Relaxed structures from a DFT study of these cases:
- Mo(CO)6 adsorbed on a full inhibitor layer of butanoic acid (bound by nPrCOOH + NH2* → C4H7O2* + NH3; 4.3 per nm²) on amorphous Si3N4 with 4.3 NH2 and 4.3 NH per nm²
- the reaction [C4H7O2]* + Mo(CO)6 → [C4H7O2]Mo(CO)5* + CO at a full inhibitor layer of butanoic acid (bound by nPrCOOH + NH2* → C4H7O2* + NH3; 4.3 per nm²) on amorphous Si3N4 with 4.3 NH2 and 4.3 NH per nm²
- the reaction Mo(CO)6 → MoC6O6(NH2)* (in which the surface's Si-N bond parts, with what it took from the surface in brackets) at a full inhibitor layer of butanoic acid (bound by nPrCOOH + NH2* → C4H7O2* + NH3; 4.3 per nm²) on amorphous Si3N4 with 4.3 NH2 and 4.3 NH per nm²
- the reaction Mo(CO)6 → Mo(CO)5* + CO at a full inhibitor layer of butanoic acid (bound by nPrCOOH + NH2* → C4H7O2* + NH3; 4.3 per nm²) on amorphous Si3N4 with 4.3 NH2 and 4.3 NH per nm²
- Mo(CO)6 adsorbed on a full inhibitor layer of butanoic acid (bound by nPrCOOH + NH2* → C4H7O2* + NH3; 4.3 per nm²), less one molecule per cell, on amorphous Si3N4 with 4.3 NH2 and 4.3 NH per nm²
- the reaction [C4H7O2]* + Mo(CO)6 → [C4H7O2]Mo(CO)5* + CO at a full inhibitor layer of butanoic acid (bound by nPrCOOH + NH2* → C4H7O2* + NH3; 4.3 per nm²), less one molecule per cell, on amorphous Si3N4 with 4.3 NH2 and 4.3 NH per nm²
- the reaction Mo(CO)6 → Mo(CO)5* + CO at a full inhibitor layer of butanoic acid (bound by nPrCOOH + NH2* → C4H7O2* + NH3; 4.3 per nm²), less one molecule per cell, on amorphous Si3N4 with 4.3 NH2 and 4.3 NH per nm²
- the reaction Mo(CO)6 → MoC6O6(NH2)* (in which the surface's Si-N bond parts, with what it took from the surface in brackets) at a full inhibitor layer of butanoic acid (bound by nPrCOOH + NH2* → C4H7O2* + NH3; 4.3 per nm²), less one molecule per cell, on amorphous Si3N4 with 4.3 NH2 and 4.3 NH per nm²

They can include metastable forms and reference structures, such as a clean host or a free molecule. Learned potentials proposed many of the starting structures, and made any amorphous part.

A slab (C25H53MoN41O15Si31), relaxed in r2SCAN+rVV10 with the first 39 atoms held:
166
Lattice="10.7284 0 0 0.5929 10.8538 0 0 0 32.5" pbc="T T F"
H 2.188 4.547 6
H 5.754 2.33 6.18
H 10.494 4.261 6.169
H 3.997 7.335 6.398
H 6.981 8.052 6.418
H 3.483 2.948 6.589
H 6.258 10.457 6.727
H 5.228 4.859 6.786
Si 1.007 4.577 6.898
H 1.956 8.568 7.009
H 10.335 1.802 7.179
N 3.734 6.919 7.282
Si 5.192 1.868 7.478
N 3.711 2.662 7.536
N 8.811 6.255 7.483
H 2.967 10.382 7.474
N 5.474 0.144 7.553
H 8.732 0.884 7.606
H 11.187 8.916 7.608
N 0.959 6.191 7.706
Si 7.428 7.49 7.714
N 8.138 0.096 7.828
Si 4.791 5.75 7.882
Si 2.231 7.385 7.867
N 10.335 8.554 8.019
N 1.193 3.546 8.275
Si 10.277 6.88 8.401
N 3.258 10.443 8.433
Si 10.619 2.415 8.501
N 6.178 6.616 8.522
Si 6.697 0.455 8.707
N 6.376 2.136 8.839
Si 2.889 3.427 8.774
Si 9.291 9.658 8.783
Si 8.696 4.95 8.914
N 7.897 8.588 8.904
N 9.094 3.269 8.985
N 3.942 4.813 9.137
N 2.371 7.853 9.543
Si 2.265 0.798 9.619
N 0.547 1.158 9.583
Si 3.469 9.262 9.639
Si 7.48 3.042 9.85
N 9.821 5.947 9.783
N 7.272 4.752 9.883
N 3.097 2.26 9.988
N 4.969 8.652 10.005
Si 6.619 8.939 10.014
Si 6.413 6.206 10.216
N 7.117 10.537 10.324
N 9.668 10.534 10.288
Si 3.933 5.066 10.835
N 3.392 10.556 10.821
Si 10.521 0.295 10.916
Si 1.981 7.047 11.097
N 6.958 7.636 11.112
N 4.999 6.278 11.221
N 2.297 5.317 11.283
N 7.739 2.516 11.505
Si 10.025 5.757 11.456
Si 8.452 10.308 11.463
Si 3.667 2.444 11.614
Si 4.749 7.937 11.624
N 4.668 3.782 11.653
N 0.936 9.715 11.676
N 0.397 7.05 11.756
N 10.492 4.128 11.899
N 3.053 7.986 12.11
N 4.744 1.243 12.166
N 10.451 1.381 12.302
Si 9.39 2.776 12.318
N 8.984 8.842 12.299
Si 4.365 10.707 12.273
Si 1.444 4.226 12.362
N 8.682 6.048 12.433
Si 10.644 8.557 12.435
Si 6.447 1.668 12.534
N 2.197 2.676 12.529
Si 7.926 7.532 12.493
H 4.857 4.101 12.605
N 5.243 9.286 12.617
N 7.451 0.344 12.828
Si 2.176 9.342 12.806
H 8.33 5.37 13.109
Si 1.264 1.4 13.225
N 2.907 10.833 13.319
H 5.614 9.183 13.551
H 7.963 10.684 13.693
O 9.024 2.997 13.925
O 1.433 4.844 13.94
O 7.022 7.639 13.899
N 0.964 8.609 13.901
O 6.223 2.404 14.029
H 1.159 7.63 14.105
O 3.676 4.832 14.179
O 7.653 4.692 14.499
C 2.58 4.897 14.677
O 0.724 1.733 14.785
C 8.473 3.855 14.797
O 5.768 0.386 14.93
C 5.896 1.586 15.063
O 8.884 7.668 15.139
C 7.68 7.751 15.083
O 3.939 7.525 15.294
O 2.747 2.289 15.543
O 8.927 0.049 15.82
C 1.597 2.015 15.781
C 2.997 7.967 15.783
H 6.053 8.778 15.93
H 10.07 4 16.069
C 2.299 5.115 16.13
C 10.461 10.293 16.054
C 9.022 3.692 16.172
H 1.827 6.096 16.196
C 6.755 7.994 16.23
Mo 1.379 9.074 16.238
C 3.032 10.271 16.214
H 5.982 3.334 16.261
H 6.152 7.083 16.331
C 5.69 2.29 16.359
H 9.05 2.625 16.408
H 1.511 4.431 16.447
H 4.605 2.27 16.494
O 4.097 10.622 16.476
H 4.334 5.596 16.61
H 8.448 5.578 16.982
C 10.964 7.577 16.964
H 3.839 4.008 17.105
C 3.504 5.042 17.051
H 0.288 1.172 17.232
C 0.997 1.997 17.166
H 7.27 4.319 17.248
C 8.34 4.525 17.242
H 0.393 2.901 17.267
H 8.009 9.272 17.407
H 6.073 0.524 17.498
C 6.338 1.582 17.547
H 7.428 1.633 17.469
C 7.422 8.359 17.544
O 10.495 6.745 17.605
H 8.127 7.58 17.837
H 2.687 2.791 18.218
C 1.71 9.275 18.155
H 2.598 1.049 18.258
C 1.995 1.954 18.314
C 3.181 5.57 18.442
H 2.938 6.635 18.419
H 5.668 9.347 18.361
C 8.924 4.258 18.622
C 6.377 8.562 18.635
H 9.986 4.506 18.655
H 5.802 7.646 18.799
C 5.88 2.173 18.873
H 6.101 3.242 18.934
H 8.812 3.207 18.903
H 2.319 5.052 18.875
H 4.803 2.051 19
H 4.023 5.433 19.124
O 1.907 9.37 19.29
H 8.427 4.862 19.383
H 6.839 8.84 19.583
H 6.374 1.685 19.716
C 1.288 2.017 19.662
H 0.593 1.182 19.78
H 0.722 2.944 19.773
H 2.007 1.963 20.48

A slab (C20H53N41O10Si31), relaxed in r2SCAN+rVV10 with the first 39 atoms held:
155
Lattice="10.7284 0 0 0.5929 10.8538 0 0 0 27.5" pbc="T T F"
H 2.188 4.547 6
H 5.754 2.33 6.18
H 10.494 4.261 6.169
H 3.997 7.335 6.398
H 6.981 8.052 6.417
H 3.483 2.948 6.589
H 6.258 10.457 6.727
H 5.228 4.859 6.786
Si 1.007 4.577 6.898
H 1.956 8.568 7.009
H 10.335 1.802 7.178
N 3.734 6.919 7.282
Si 5.192 1.868 7.478
N 3.711 2.662 7.536
N 8.811 6.255 7.483
H 2.967 10.382 7.474
N 5.474 0.144 7.553
H 8.732 0.884 7.605
H 11.187 8.916 7.608
N 0.959 6.191 7.706
Si 7.428 7.49 7.714
N 8.138 0.096 7.828
Si 4.791 5.75 7.882
Si 2.231 7.385 7.867
N 10.335 8.554 8.019
N 1.193 3.546 8.275
Si 10.277 6.88 8.401
N 3.258 10.443 8.433
Si 10.619 2.415 8.501
N 6.178 6.616 8.522
Si 6.697 0.455 8.707
N 6.376 2.136 8.839
Si 2.889 3.427 8.774
Si 9.291 9.658 8.783
Si 8.696 4.95 8.914
N 7.897 8.588 8.904
N 9.094 3.269 8.985
N 3.942 4.813 9.137
N 2.371 7.853 9.543
Si 2.272 0.8 9.612
N 0.551 1.143 9.555
Si 3.479 9.262 9.634
Si 7.492 3.037 9.834
N 9.807 5.951 9.79
N 7.268 4.742 9.879
N 3.09 2.269 9.998
N 4.975 8.641 10.02
Si 6.632 8.922 10.031
Si 6.414 6.198 10.215
N 7.102 10.534 10.336
N 9.643 10.545 10.299
Si 3.918 5.09 10.83
N 3.427 10.566 10.803
Si 10.531 0.262 10.879
Si 1.954 7.071 11.107
N 7.022 7.593 11.083
N 4.998 6.289 11.227
N 2.282 5.335 11.277
N 7.772 2.492 11.474
Si 10.01 5.762 11.463
Si 8.427 10.337 11.496
Si 3.662 2.459 11.624
Si 4.7 7.938 11.632
N 0.967 9.677 11.586
N 4.646 3.805 11.651
N 11.101 7.059 11.76
N 10.481 4.117 11.884
N 3.031 7.994 12.139
N 4.749 1.269 12.201
N 10.489 1.36 12.248
Si 9.419 2.746 12.28
Si 1.43 4.237 12.344
N 8.958 8.868 12.322
Si 4.388 10.707 12.251
Si 10.632 8.585 12.428
Si 6.449 1.74 12.519
N 8.674 6.017 12.483
Si 7.934 7.517 12.491
N 2.202 2.703 12.554
H 4.887 4.124 12.588
N 5.272 9.276 12.604
Si 2.139 9.365 12.827
N 7.387 0.379 12.874
Si 1.28 1.377 13.177
N 2.948 10.833 13.293
H 8.721 5.52 13.382
H 5.558 9.142 13.564
H 7.919 10.73 13.746
O 6.257 2.779 13.832
O 9.048 2.789 13.904
O 1.314 4.93 13.883
O 7.012 7.579 13.9
N 0.853 8.85 13.86
O 3.51 5.288 14.205
C 2.363 5.376 14.587
H 0.884 8.226 14.65
O 0.806 1.589 14.764
C 5.85 2.282 15.027
C 8.887 3.551 14.979
O 8.716 4.751 14.952
C 7.61 7.661 15.112
O 5.763 1.092 15.236
O 8.807 7.722 15.247
C 1.744 1.576 15.745
O 2.776 2.191 15.663
H 4.662 3.872 15.664
H 1.052 6.577 15.763
H 6.36 4.114 15.947
C 1.949 5.968 15.906
H 2.721 9.787 15.925
C 5.565 3.364 16.021
H 5.843 6.928 16.015
H 6.068 8.658 16.132
H 8.162 1.99 16.212
H 9.877 2.198 16.226
C 6.596 7.698 16.221
C 8.942 2.76 16.255
H 2.766 6.595 16.271
H 0.787 4.28 16.539
H 0.337 0.407 16.872
C 1.389 0.695 16.91
C 1.615 4.878 16.932
C 2.869 10.293 16.882
H 3.917 10.607 16.91
H 2.463 4.198 17.031
H 4.539 2.153 17.443
C 5.38 2.848 17.439
H 9.538 4.443 17.439
C 8.837 3.609 17.511
H 7.846 4.062 17.565
C 7.2 7.547 17.606
H 6.261 2.27 17.737
H 7.668 6.561 17.682
H 8.008 8.273 17.723
H 1.58 1.251 17.833
H 3.185 8.464 17.998
H 1.508 9.012 17.982
C 2.547 9.349 18.03
H 4.262 4.565 18.158
H 0.397 6.158 18.191
C 1.248 5.477 18.281
C 5.142 3.977 18.432
H 5.991 4.666 18.47
H 5.33 7.025 18.58
H 2.084 6.048 18.697
C 6.155 7.733 18.698
H 5.731 8.741 18.665
H 10.12 2.381 18.756
C 9.11 2.799 18.77
H 8.412 1.963 18.864
H 0.984 4.699 19
H 2.699 9.834 18.998
H 4.984 3.594 19.442
H 9.015 3.413 19.667
H 6.581 7.583 19.691

A slab (C20H53N41O10Si31), relaxed in r2SCAN+rVV10 with the first 39 atoms held:
155
Lattice="10.7284 0 0 0.5929 10.8538 0 0 0 27.5" pbc="T T F"
H 2.188 4.547 6
H 5.754 2.33 6.18
H 10.494 4.261 6.169
H 3.997 7.335 6.398
H 6.981 8.052 6.417
H 3.483 2.948 6.589
H 6.258 10.457 6.727
H 5.228 4.859 6.786
Si 1.007 4.577 6.898
H 1.956 8.568 7.009
H 10.335 1.802 7.178
N 3.734 6.919 7.282
Si 5.192 1.868 7.478
N 3.711 2.662 7.536
N 8.811 6.255 7.483
H 2.967 10.382 7.474
N 5.474 0.144 7.553
H 8.732 0.884 7.605
H 11.187 8.916 7.608
N 0.959 6.191 7.706
Si 7.428 7.49 7.714
N 8.138 0.096 7.828
Si 4.791 5.75 7.882
Si 2.231 7.385 7.867
N 10.335 8.554 8.019
N 1.193 3.546 8.275
Si 10.277 6.88 8.401
N 3.258 10.443 8.433
Si 10.619 2.415 8.501
N 6.178 6.616 8.522
Si 6.697 0.455 8.707
N 6.376 2.136 8.839
Si 2.889 3.427 8.774
Si 9.291 9.658 8.783
Si 8.696 4.95 8.914
N 7.897 8.588 8.904
N 9.094 3.269 8.985
N 3.942 4.813 9.137
N 2.371 7.853 9.543
Si 2.269 0.8 9.611
N 0.547 1.141 9.553
Si 3.482 9.262 9.636
Si 7.492 3.035 9.833
N 9.799 5.957 9.791
N 7.269 4.741 9.883
N 3.085 2.27 9.997
N 4.98 8.646 10.033
Si 6.64 8.919 10.037
Si 6.415 6.197 10.215
N 7.106 10.532 10.337
N 9.644 10.534 10.307
Si 3.921 5.094 10.829
N 3.421 10.566 10.804
Si 10.529 0.264 10.882
Si 1.961 7.071 11.107
N 7.035 7.584 11.085
N 5 6.293 11.23
N 2.289 5.338 11.278
N 7.776 2.477 11.464
Si 10.014 5.761 11.46
Si 8.427 10.339 11.51
Si 3.667 2.462 11.618
N 4.65 3.81 11.645
Si 4.702 7.941 11.641
N 0.964 9.685 11.603
N 11.105 7.058 11.748
N 10.487 4.113 11.856
N 3.033 7.999 12.141
N 4.752 1.268 12.178
N 10.497 1.366 12.247
Si 4.387 10.712 12.247
Si 9.421 2.749 12.26
Si 1.431 4.241 12.339
N 8.96 8.858 12.336
Si 10.636 8.578 12.422
Si 6.454 1.728 12.519
N 8.698 6.02 12.515
Si 7.928 7.513 12.507
N 2.216 2.711 12.559
H 4.924 4.12 12.574
N 5.277 9.281 12.613
Si 2.14 9.367 12.832
N 7.381 0.37 12.89
Si 1.285 1.39 13.18
N 2.945 10.841 13.297
H 8.769 5.525 13.409
H 5.517 9.19 13.591
H 7.874 10.665 13.735
O 6.253 2.797 13.81
O 8.994 2.821 13.857
O 1.267 4.918 13.867
O 7.04 7.458 13.93
N 0.863 8.811 13.867
O 3.414 5.362 14.367
H 0.963 8.102 14.578
C 2.25 5.304 14.692
O 0.801 1.652 14.75
C 5.734 2.323 14.971
C 9.006 3.489 15.002
O 5.446 1.158 15.12
O 9.026 4.7 15.077
C 7.19 8.155 15.076
O 7.676 9.26 15.122
H 4.781 4.038 15.706
C 1.647 1.869 15.789
O 2.484 2.737 15.772
H 9.499 1.667 15.949
H 2.757 10.051 15.862
C 5.603 3.385 16.021
H 6.498 4.015 15.986
C 1.7 5.673 16.044
H 1.215 6.654 15.955
H 5.693 6.982 16.003
C 8.935 2.568 16.19
H 7.895 2.232 16.268
H 0.886 4.98 16.267
C 6.665 7.413 16.27
H 7.327 6.549 16.42
H 3.427 0.086 16.692
C 2.993 10.575 16.791
C 1.45 0.921 16.933
H 3.51 6.429 16.913
H 0.419 0.562 16.956
C 2.74 5.687 17.148
H 3.235 4.715 17.154
H 5.943 9.147 17.299
C 5.365 2.803 17.409
H 10.454 3.437 17.426
H 6.001 1.922 17.542
H 4.336 2.44 17.462
C 9.385 3.206 17.494
C 6.593 8.292 17.509
H 8.88 4.168 17.617
H 7.583 8.716 17.698
H 1.67 1.454 17.862
H 3.492 8.757 17.867
C 2.855 9.637 17.979
H 1.823 9.29 18.079
H 5.017 4.7 18.415
C 5.638 3.809 18.518
H 6.68 4.137 18.502
C 2.125 5.96 18.513
H 1.596 6.916 18.531
H 9.636 1.348 18.593
H 5.109 7.111 18.57
C 9.126 2.308 18.696
C 6.101 7.539 18.735
H 8.059 2.101 18.808
H 1.404 5.181 18.775
H 3.131 10.132 18.913
H 6.771 6.714 18.988
H 2.886 5.985 19.296
H 5.44 3.376 19.501
H 9.475 2.774 19.619
H 6.036 8.198 19.603

A slab (C26H53MoN41O16Si31), relaxed in r2SCAN+rVV10 with the first 39 atoms held:
168
Lattice="10.7284 0 0 0.5929 10.8538 0 0 0 32.5" pbc="T T F"
H 2.188 4.547 6
H 5.754 2.33 6.18
H 10.494 4.261 6.169
H 3.997 7.335 6.398
H 6.981 8.052 6.418
H 3.483 2.948 6.589
H 6.258 10.457 6.727
H 5.228 4.859 6.786
Si 1.007 4.577 6.898
H 1.956 8.568 7.009
H 10.335 1.802 7.179
N 3.734 6.919 7.282
Si 5.192 1.868 7.478
N 3.711 2.662 7.536
N 8.811 6.255 7.483
H 2.967 10.382 7.474
N 5.474 0.144 7.553
H 8.732 0.884 7.606
H 11.187 8.916 7.608
N 0.959 6.191 7.706
Si 7.428 7.49 7.714
N 8.138 0.096 7.828
Si 4.791 5.75 7.882
Si 2.231 7.385 7.867
N 10.335 8.554 8.019
N 1.193 3.546 8.275
Si 10.277 6.88 8.401
N 3.258 10.443 8.433
Si 10.619 2.415 8.501
N 6.178 6.616 8.522
Si 6.697 0.455 8.707
N 6.376 2.136 8.839
Si 2.889 3.427 8.774
Si 9.291 9.658 8.783
Si 8.696 4.95 8.914
N 7.897 8.588 8.904
N 9.094 3.269 8.985
N 3.942 4.813 9.137
N 2.371 7.853 9.543
Si 2.25 0.798 9.606
N 0.531 1.119 9.58
Si 3.468 9.263 9.627
Si 7.493 3.038 9.839
N 9.812 5.97 9.808
N 7.268 4.746 9.878
N 3.092 2.254 9.978
N 4.969 8.668 9.977
Si 6.619 8.936 9.996
Si 6.377 6.184 10.201
N 7.125 10.537 10.313
N 9.709 10.457 10.338
Si 3.889 5.103 10.824
N 3.356 10.548 10.806
Si 10.553 0.235 10.978
Si 1.966 7.115 11.139
N 6.901 7.614 11.089
N 4.961 6.297 11.196
N 2.263 5.381 11.278
N 7.804 2.492 11.468
Si 10.021 5.779 11.49
Si 8.419 10.325 11.483
Si 3.687 2.48 11.59
N 4.664 3.825 11.604
Si 4.785 7.955 11.615
N 11.112 7.092 11.843
N 10.5 4.159 11.94
N 0.877 9.699 12.009
N 4.791 1.285 12.12
N 3.071 8.045 12.124
N 8.837 8.816 12.246
Si 4.41 10.752 12.206
N 10.535 1.404 12.255
Si 9.444 2.764 12.294
Si 1.458 4.284 12.381
Si 6.479 1.745 12.516
N 2.227 2.752 12.499
H 4.904 4.132 12.546
N 8.666 6.033 12.479
Si 7.83 7.476 12.488
Si 10.478 8.532 12.532
N 5.247 9.319 12.608
N 7.401 0.367 12.863
Si 2.293 9.396 12.933
Si 1.336 1.444 13.166
N 2.43 0.08 13.254
H 8.525 5.427 13.299
H 5.999 9.442 13.272
H 7.891 10.686 13.723
O 6.259 2.807 13.787
O 6.84 7.292 13.823
O 9.121 2.744 13.915
O 1.458 4.91 13.952
O 3.679 5.22 14.02
O 10.454 8.52 14.224
C 2.609 5.21 14.591
N 1.846 8.994 14.627
O 0.933 1.642 14.774
O 8.217 4.578 14.82
C 6.725 8.083 14.905
O 7.251 9.172 14.948
C 5.837 2.288 14.982
C 8.717 3.486 14.951
O 5.708 1.097 15.124
C 0.629 8.84 15.148
O 3.051 2.211 15.236
H 2.542 9.284 15.306
C 2.035 1.67 15.585
H 5.29 6.687 15.635
H 4.73 3.9 15.691
O 10.056 5.951 15.885
C 5.599 3.329 16.028
H 6.425 4.04 16.004
C 2.429 5.569 16.038
C 5.889 7.518 16.008
H 1.763 6.431 16.066
H 9.868 2.232 16.188
C 8.91 2.755 16.248
H 8.163 1.949 16.254
H 5.23 8.329 16.335
H 1.001 4.005 16.409
H 3.398 5.897 16.418
C 10.185 6.952 16.42
H 3.898 0.317 16.611
H 0.901 0.472 16.909
C 1.86 0.984 16.898
C 1.872 4.438 16.91
H 3.351 9.871 16.902
H 2.634 3.663 16.957
H 7.166 6.092 16.996
C 8.991 9.856 17.106
C 3.031 0.032 17.212
C 6.774 7.092 17.195
H 7.638 7.756 17.243
O 8.146 10.619 17.221
H 4.484 2.099 17.346
Mo 10.674 8.686 17.349
C 5.373 2.721 17.402
C 8.8 3.599 17.507
H 7.853 4.138 17.503
H 9.578 4.36 17.5
H 6.195 2.042 17.643
H 1.818 1.77 17.662
C 1.751 8.035 17.952
H 4.395 4.451 18.264
C 1.506 4.841 18.332
H 0.709 5.583 18.363
O 2.783 7.783 18.399
C 5.205 3.757 18.499
H 5.113 6.571 18.501
C 6.035 7.151 18.521
H 6.108 4.351 18.645
C 11.179 10.218 18.587
C 4.001 10.849 18.687
H 8.17 1.98 18.82
H 9.902 2.286 18.83
C 8.926 2.768 18.774
H 5.765 8.181 18.76
H 4.89 10.236 18.839
H 1.163 3.966 18.889
H 2.361 5.258 18.866
C 9.856 7.914 18.992
H 3.632 1 19.053
H 6.66 6.772 19.331
H 3.203 10.442 19.306
O 0.09 0.091 19.448
H 4.967 3.284 19.454
H 8.816 3.394 19.661
O 9.36 7.374 19.881

A slab (C20H53N41O10Si31), relaxed in r2SCAN+rVV10 with the first 39 atoms held:
155
Lattice="10.7284 0 0 0.5929 10.8538 0 0 0 27.5" pbc="T T F"
H 2.188 4.547 6
H 5.754 2.33 6.18
H 10.494 4.261 6.169
H 3.997 7.335 6.398
H 6.981 8.052 6.417
H 3.483 2.948 6.589
H 6.258 10.457 6.727
H 5.228 4.859 6.786
Si 1.007 4.577 6.898
H 1.956 8.568 7.009
H 10.335 1.802 7.178
N 3.734 6.919 7.282
Si 5.192 1.868 7.478
N 3.711 2.662 7.536
N 8.811 6.255 7.483
H 2.967 10.382 7.474
N 5.474 0.144 7.553
H 8.732 0.884 7.605
H 11.187 8.916 7.608
N 0.959 6.191 7.706
Si 7.428 7.49 7.714
N 8.138 0.096 7.828
Si 4.791 5.75 7.882
Si 2.231 7.385 7.867
N 10.335 8.554 8.019
N 1.193 3.546 8.275
Si 10.277 6.88 8.401
N 3.258 10.443 8.433
Si 10.619 2.415 8.501
N 6.178 6.616 8.522
Si 6.697 0.455 8.707
N 6.376 2.136 8.839
Si 2.889 3.427 8.774
Si 9.291 9.658 8.783
Si 8.696 4.95 8.914
N 7.897 8.588 8.904
N 9.094 3.269 8.985
N 3.942 4.813 9.137
N 2.371 7.853 9.543
Si 2.27 0.801 9.612
N 0.549 1.143 9.557
Si 3.473 9.264 9.635
Si 7.492 3.038 9.838
N 9.813 5.947 9.785
N 7.269 4.744 9.881
N 3.086 2.271 10.002
N 4.97 8.645 10.008
Si 6.626 8.929 10.023
Si 6.414 6.201 10.213
N 7.105 10.536 10.332
N 9.649 10.537 10.299
Si 3.92 5.084 10.831
N 3.418 10.568 10.806
Si 10.534 0.259 10.883
Si 1.961 7.069 11.109
N 6.999 7.608 11.084
N 4.997 6.285 11.223
N 2.287 5.33 11.286
N 7.768 2.499 11.485
Si 10.015 5.763 11.458
Si 8.431 10.33 11.491
Si 3.659 2.455 11.629
Si 4.715 7.938 11.621
N 0.967 9.678 11.602
N 4.644 3.803 11.664
N 11.104 7.059 11.752
N 10.48 4.116 11.88
N 3.04 7.99 12.143
N 4.747 1.263 12.194
N 10.486 1.357 12.251
Si 9.42 2.743 12.286
Si 1.429 4.229 12.346
N 8.954 8.861 12.322
Si 4.384 10.702 12.251
Si 10.63 8.578 12.427
Si 6.448 1.724 12.521
N 8.682 6.041 12.462
Si 7.914 7.525 12.493
N 2.203 2.693 12.569
H 4.866 4.123 12.605
N 5.286 9.281 12.584
Si 2.14 9.352 12.841
N 7.405 0.375 12.868
Si 1.275 1.366 13.191
H 8.536 5.434 13.273
N 2.95 10.822 13.308
H 5.566 9.144 13.544
H 7.909 10.706 13.728
O 6.257 2.708 13.875
O 9.12 2.83 13.932
O 1.3 4.93 13.882
O 6.958 7.505 13.876
N 0.85 8.822 13.867
O 3.498 5.167 14.302
C 2.341 5.335 14.622
H 0.875 8.165 14.632
O 0.788 1.585 14.759
O 8.288 4.727 14.795
C 8.874 3.674 14.926
C 5.856 2.124 15.031
O 5.724 0.923 15.137
C 7.487 7.403 15.127
H 4.298 7.983 15.16
O 8.621 7.734 15.373
H 5.197 9.494 15.447
H 5.847 6.147 15.599
C 1.635 1.484 15.818
H 2.222 7.083 15.782
H 4.607 3.528 15.916
C 1.915 6.035 15.887
C 4.705 8.647 15.93
O 2.567 2.232 15.968
H 6.301 3.936 16.027
H 0.826 6.011 15.977
C 5.597 3.108 16.127
C 6.511 6.841 16.122
H 1.795 10.326 16.135
H 10.47 3.14 16.155
C 9.383 3.205 16.258
H 9.043 2.175 16.417
H 3.867 9.064 16.492
C 1.237 0.379 16.751
H 7.106 6.287 16.849
C 5.66 7.891 16.848
H 0.195 0.553 17.045
H 3.677 5.488 16.967
C 2.596 5.46 17.124
H 2.328 4.404 17.221
H 9.344 5.143 17.163
C 9.018 4.127 17.409
H 6.312 8.594 17.377
H 4.94 1.63 17.523
C 5.635 2.471 17.509
H 7.932 4.175 17.51
H 3.185 0.185 17.614
H 5.092 7.357 17.616
H 6.631 2.049 17.684
C 2.148 0.226 17.96
H 2.524 7.275 18.309
C 2.223 6.226 18.384
H 2.528 10.117 18.435
H 2.224 2.312 18.538
H 4.251 3.794 18.516
C 5.283 3.456 18.615
H 10.731 3.645 18.65
H 5.924 4.343 18.586
H 1.143 6.205 18.554
C 9.641 3.671 18.72
C 1.994 1.343 18.985
H 9.303 2.666 18.989
H 2.708 5.801 19.265
H 0.973 1.381 19.374
H 9.375 4.342 19.539
H 5.391 2.999 19.601
H 2.669 1.198 19.83
